Relaxed crystal structures

Cd(OH)F (Pmn21), relaxed in r2SCAN:
{"group": "Pmn2_1", "cell": {"a": 3.451, "b": 5.51, "c": 4.838}, "sites": [["Cd", "2a", 0, 0.2347, 0], ["O", "2a", 0, 0.88, 0.2306], ["H", "2a", 0, 0.7705, 0.0723], ["F", "2a", 0, 0.6013, 0.7623]]}

CsSeO2F (Cm), relaxed in r2SCAN:
{"group": "Cm", "cell": {"a": 6.675, "b": 6.629, "c": 4.592, "beta": 90.52}, "sites": [["Cs", "2a", 0, 0, 0], ["Se", "2a", 0.4729, 0, 0.4961], ["O", "4b", 0.325, 0.1981, 0.5029], ["F", "2a", 0.5223, 0, 0.0825]]}

CsTeO2F (Cm), relaxed in r2SCAN:
{"group": "Cm", "cell": {"a": 6.725, "b": 6.759, "c": 4.682, "beta": 92.59}, "sites": [["Cs", "2a", 0, 0, 0], ["Te", "2a", 0.4861, 0, 0.5024], ["O", "4b", 0.3124, 0.2086, 0.4921], ["F", "2a", 0.5169, 0, 0.0722]]}

TiOF2 (I4cm), relaxed in r2SCAN:
{"group": "I4cm", "cell": {"a": 5.42, "c": 7.579}, "sites": [["Ti", "4a", 0, 0, 0.022], ["O", "4a", 0, 0, 0.2424], ["F", "8c", 0.209, 0.709, -0.0071]]}

NbO2F (Cc), relaxed in r2SCAN:
{"group": "Ia", "cell": {"a": 5.516, "b": 5.358, "c": 8.016, "beta": 89.08}, "sites": [["Nb", "4a", 0.036, 0.2538, 0], ["O", "4a", 0.2662, 0.0177, -0.0314], ["O", "4a", 0.2259, 0.5246, 0.033], ["F", "4a", 0.0009, 0.1763, 0.2503]]}

NbO2F (Cc), relaxed in r2SCAN:
{"group": "Ia", "cell": {"a": 5.59, "b": 5.536, "c": 7.66, "beta": 89.2}, "sites": [["Nb", "4a", 0, 0.2247, -0.02], ["O", "4a", 0.2724, 0.0278, -0.0291], ["F", "4a", 0.2191, 0.5245, 0.0284], ["O", "4a", -0.0106, 0.2, 0.2487]]}

VO2F (Cc), relaxed in r2SCAN:
{"group": "Ia", "cell": {"a": 5.159, "b": 5.049, "c": 7.561, "beta": 89.47}, "sites": [["V", "4a", 0.018, 0.2379, -0.028], ["O", "4a", 0.2757, 0.031, -0.0255], ["F", "4a", 0.2077, 0.5376, 0.0539], ["O", "4a", -0.0021, 0.1746, 0.2693]]}

CsNbO2F2 (Amm2), relaxed in r2SCAN:
{"group": "Amm2", "cell": {"a": 6.66, "b": 5.567, "c": 5.598}, "sites": [["Cs", "2b", 0.5, 0, 0.5], ["Nb", "2a", 0, 0, 0.0314], ["O", "4d", 0, 0.2506, 0.2432], ["F", "4c", 0.2965, 0, -0.0085]]}

K2NbO3F (I4mm), relaxed in PBEsol:
{"group": "I4mm", "cell": {"a": 3.95, "c": 13.627}, "sites": [["K", "2a", 0, 0, 0], ["K", "2a", 0, 0, 0.3049], ["Nb", "2a", 0, 0, 0.6448], ["O", "2a", 0, 0, 0.5113], ["O", "4b", 0, 0.5, 0.1613], ["F", "2a", 0, 0, 0.8092]]}

Rb2NbO3F (Cm), relaxed in PBEsol:
{"group": "Cm", "cell": {"a": 5.642, "b": 5.642, "c": 7.732, "beta": 111.29}, "sites": [["Rb", "2a", 0.663, 0, 0.316], ["Rb", "2a", 0.3546, 0, 0.702], ["Nb", "2a", 0.0197, 0, 0.0215], ["O", "4b", 0.2455, 0.2506, -0.0078], ["O", "2a", 0.1394, 0, 0.2736], ["F", "2a", 0.857, 0, 0.7098]]}

Rb2NbO3F (Cm), relaxed in r2SCAN:
{"group": "Cm", "cell": {"a": 5.668, "b": 5.665, "c": 7.772, "beta": 111.18}, "sites": [["Rb", "2a", 0.663, 0, 0.316], ["Rb", "2a", 0.3509, 0, 0.6965], ["Nb", "2a", 0.022, 0, 0.019], ["O", "4b", 0.2398, 0.2504, -0.0106], ["O", "2a", 0.1356, 0, 0.2692], ["F", "2a", 0.8536, 0, 0.7078]]}
